Relaxed crystal structures

BiPO4 (P21/c), relaxed in r2SCAN+rVV10:
{"group": "P2_1/c", "cell": {"a": 6.464, "b": 6.934, "c": 8.154, "beta": 126.71}, "sites": [["Bi", "4e", 0.1949, 0.1449, 0.2843], ["P", "4e", 0.3161, 0.6623, 0.2016], ["O", "4e", 0.1403, 0.6578, 0.6227], ["O", "4e", 0.1838, 0.5054, 0.2402], ["O", "4e", 0.3538, 0.6027, 0.0361], ["O", "4e", 0.4041, 0.2048, 0.1146]]}

BiVO4 (Pbcn), relaxed in r2SCAN+rVV10:
{"group": "Pnca", "cell": {"a": 5.265, "b": 5.008, "c": 11.922}, "sites": [["Bi", "4c", 0.25, 0, 0.117], ["V", "4c", 0.25, 0, 0.394], ["O", "8d", 0.0832, 0.2553, 0.466], ["O", "8d", 0.4578, 0.147, 0.307]]}

Bi5VO8(AsO4)2 (P2), relaxed in r2SCAN+rVV10:
{"group": "P2", "cell": {"a": 5.098, "b": 11.545, "c": 5.303, "beta": 91.21}, "sites": [["Bi", "1a", 0, 0.011, 0], ["Bi", "1d", 0.5, -0.0212, 0.5], ["As", "1c", 0.5, 0.2426, 0], ["Bi", "1b", 0, 0.2492, 0.5], ["V", "1d", 0.5, 0.4909, 0.5], ["Bi", "1a", 0, 0.4931, 0], ["As", "1b", 0, 0.7358, 0.5], ["Bi", "1c", 0.5, 0.7436, 0], ["O", "2e", 0.1746, 0.079, 0.7024], ["O", "2e", 0.2752, 0.904, 0.1551], ["O", "2e", 0.3196, 0.1605, 0.2029], ["O", "2e", 0.7284, 0.3237, 0.1565], ["O", "2e", 0.6425, 0.5668, 0.2587], ["O", "2e", 0.7525, 0.4125, 0.6467], ["O", "2e", 0.144, 0.6602, 0.2654], ["O", "2e", 0.2361, 0.8176, 0.6494]]}

Bi5NbO8(AsO4)2 (P2), relaxed in r2SCAN+rVV10:
{"group": "P2", "cell": {"a": 5.032, "b": 11.479, "c": 5.5, "beta": 87.6}, "sites": [["Bi", "1a", 0, 0.1519, 0], ["Nb", "1b", 0, 0.8414, 0.5], ["Bi", "1d", 0.5, 0.1, 0.5], ["Bi", "1c", 0.5, 0.8826, 0], ["As", "1d", 0.5, 0.6184, 0.5], ["As", "1c", 0.5, 0.3727, 0], ["Bi", "1a", 0, 0.6226, 0], ["Bi", "1b", 0, 0.3746, 0.5], ["O", "2e", 0.8246, 0.2059, 0.6999], ["O", "2e", 0.16, 0.7807, 0.7782], ["O", "2e", 0.2552, 0.9423, 0.3566], ["O", "2e", 0.734, 0.0352, 0.1531], ["O", "2e", 0.3139, 0.7001, 0.3085], ["O", "2e", 0.6895, 0.2898, 0.1893], ["O", "2e", 0.2689, 0.5372, 0.6585], ["O", "2e", 0.7311, 0.4515, 0.8398]]}

YBi2ReO8 (P-1), relaxed in r2SCAN:
{"group": "P-1", "cell": {"a": 5.574, "b": 5.571, "c": 11.716, "alpha": 97.87, "beta": 98.8, "gamma": 89.35}, "sites": [["Y", "1a", 0, 0, 0], ["Y", "1e", 0.5, 0.5, 0], ["Bi", "2i", 0.5699, 0.0604, 0.2135], ["Bi", "2i", 0.0676, 0.5616, 0.2136], ["Re", "2i", 0.2218, 0.2075, 0.4624], ["O", "2i", 0.2858, 0.2824, 0.1186], ["O", "2i", 0.7862, 0.2836, 0.1201], ["O", "2i", 0.2874, 0.7822, 0.1205], ["O", "2i", 0.7892, 0.7844, 0.1187], ["O", "2i", 0.4024, 0.3802, 0.397], ["O", "2i", 0.9291, 0.2669, 0.4007], ["O", "2i", 0.2806, 0.9094, 0.4119], ["O", "2i", 0.25, 0.2558, 0.6133]]}

TlBi2ReO8 (C2/m), relaxed in r2SCAN:
{"group": "C2/m", "cell": {"a": 7.952, "b": 7.919, "c": 11.746, "beta": 102.59}, "sites": [["Tl", "2a", 0, 0, 0], ["Tl", "2b", 0, 0.5, 0], ["Bi", "8j", 0.1999, 0.246, 0.7856], ["Re", "4i", 0.2119, 0, 0.4598], ["O", "4i", 0.2099, 0, 0.8805], ["O", "4i", 0.2403, 0, 0.1276], ["O", "4i", 0.253, 0, 0.611], ["O", "4i", 0.3887, 0, 0.3966], ["O", "8j", 0.0178, 0.2751, 0.1232], ["O", "8j", 0.0939, 0.1761, 0.4034]]}

YBi2MnO8 (C2/m), relaxed in r2SCAN:
{"group": "C2/m", "cell": {"a": 7.791, "b": 7.853, "c": 11.187, "beta": 100.22}, "sites": [["Y", "2a", 0, 0, 0], ["Y", "2b", 0, 0.5, 0], ["Bi", "8j", 0.1924, 0.2504, 0.7753], ["Mn", "4i", 0.208, 0, 0.4515], ["O", "4i", 0.2161, 0, 0.8729], ["O", "4i", 0.2424, 0, 0.5966], ["O", "4i", 0.2793, 0, 0.1238], ["O", "4i", 0.384, 0, 0.3952], ["O", "8j", 0.0312, 0.2518, 0.1241], ["O", "8j", 0.104, 0.1666, 0.3956]]}

NaBi5Re2O16 (P-1), relaxed in r2SCAN+rVV10:
{"group": "P-1", "cell": {"a": 5.589, "b": 5.588, "c": 11.737, "alpha": 99.44, "beta": 100.21, "gamma": 87.85}, "sites": [["Na", "1a", 0, 0, 0], ["Bi", "1e", 0.5, 0.5, 0], ["Bi", "2i", 0.5445, 0.0364, 0.2132], ["Bi", "2i", 0.0422, 0.5364, 0.2133], ["Re", "2i", 0.2155, 0.2017, 0.4554], ["O", "2i", 0.2121, 0.2068, 0.1588], ["O", "2i", 0.7032, 0.2923, 0.1224], ["O", "2i", 0.2965, 0.6983, 0.1225], ["O", "2i", 0.7599, 0.756, 0.0901], ["O", "2i", 0.4021, 0.3746, 0.3995], ["O", "2i", 0.9215, 0.2672, 0.3916], ["O", "2i", 0.2781, 0.9013, 0.4037], ["O", "2i", 0.2432, 0.2504, 0.6065]]}

YBi2TcO8 (C2/m), relaxed in r2SCAN:
{"group": "C2/m", "cell": {"a": 7.89, "b": 7.848, "c": 11.631, "beta": 101.24}, "sites": [["Y", "2a", 0, 0, 0], ["Y", "2b", 0, 0.5, 0], ["Bi", "8j", 0.1876, 0.2492, 0.7849], ["Tc", "4i", 0.2124, 0, 0.4592], ["O", "4i", 0.2145, 0, 0.88], ["O", "4i", 0.249, 0, 0.6097], ["O", "4i", 0.2825, 0, 0.1196], ["O", "4i", 0.3911, 0, 0.3956], ["O", "8j", 0.0333, 0.2509, 0.1206], ["O", "8j", 0.0971, 0.1765, 0.4025]]}

Bi2ScReO8 (P-1), relaxed in r2SCAN:
{"group": "P-1", "cell": {"a": 5.38, "b": 5.508, "c": 12.591, "alpha": 97.78, "beta": 101.2, "gamma": 89.58}, "sites": [["Sc", "1a", 0, 0, 0], ["Sc", "1e", 0.5, 0.5, 0], ["Bi", "2i", 0.6034, 0.016, 0.1944], ["Bi", "2i", 0.0772, 0.52, 0.1954], ["Re", "2i", 0.2152, 0.1708, 0.42], ["O", "2i", 0.2485, 0.1635, 0.1366], ["O", "2i", 0.735, 0.2286, 0.077], ["O", "2i", 0.3886, 0.6634, 0.1418], ["O", "2i", 0.8336, 0.7328, 0.0793], ["O", "2i", 0.4365, 0.3378, 0.3756], ["O", "2i", 0.9391, 0.3299, 0.3934], ["O", "2i", 0.1643, 0.8919, 0.3338], ["O", "2i", 0.2977, 0.132, 0.5559]]}

Bi5SbO8(PO4)2 (P2), relaxed in r2SCAN+rVV10:
{"group": "P2", "cell": {"a": 4.81, "b": 11.401, "c": 5.686, "beta": 86.06}, "sites": [["Bi", "1a", 0, 0.156, 0], ["Sb", "1b", 0, 0.8178, 0.5], ["Bi", "1d", 0.5, 0.0835, 0.5], ["Bi", "1c", 0.5, 0.8818, 0], ["P", "1d", 0.5, 0.6088, 0.5], ["P", "1c", 0.5, 0.371, 0], ["Bi", "1a", 0, 0.6126, 0], ["Bi", "1b", 0, 0.3658, 0.5], ["O", "2e", 0.8425, 0.1992, 0.6951], ["O", "2e", 0.1496, 0.7759, 0.789], ["O", "2e", 0.2597, 0.9322, 0.3595], ["O", "2e", 0.7285, 0.0331, 0.1463], ["O", "2e", 0.3213, 0.6859, 0.3376], ["O", "2e", 0.6699, 0.2944, 0.1689], ["O", "2e", 0.2848, 0.5347, 0.6483], ["O", "2e", 0.7207, 0.4444, 0.8552]]}
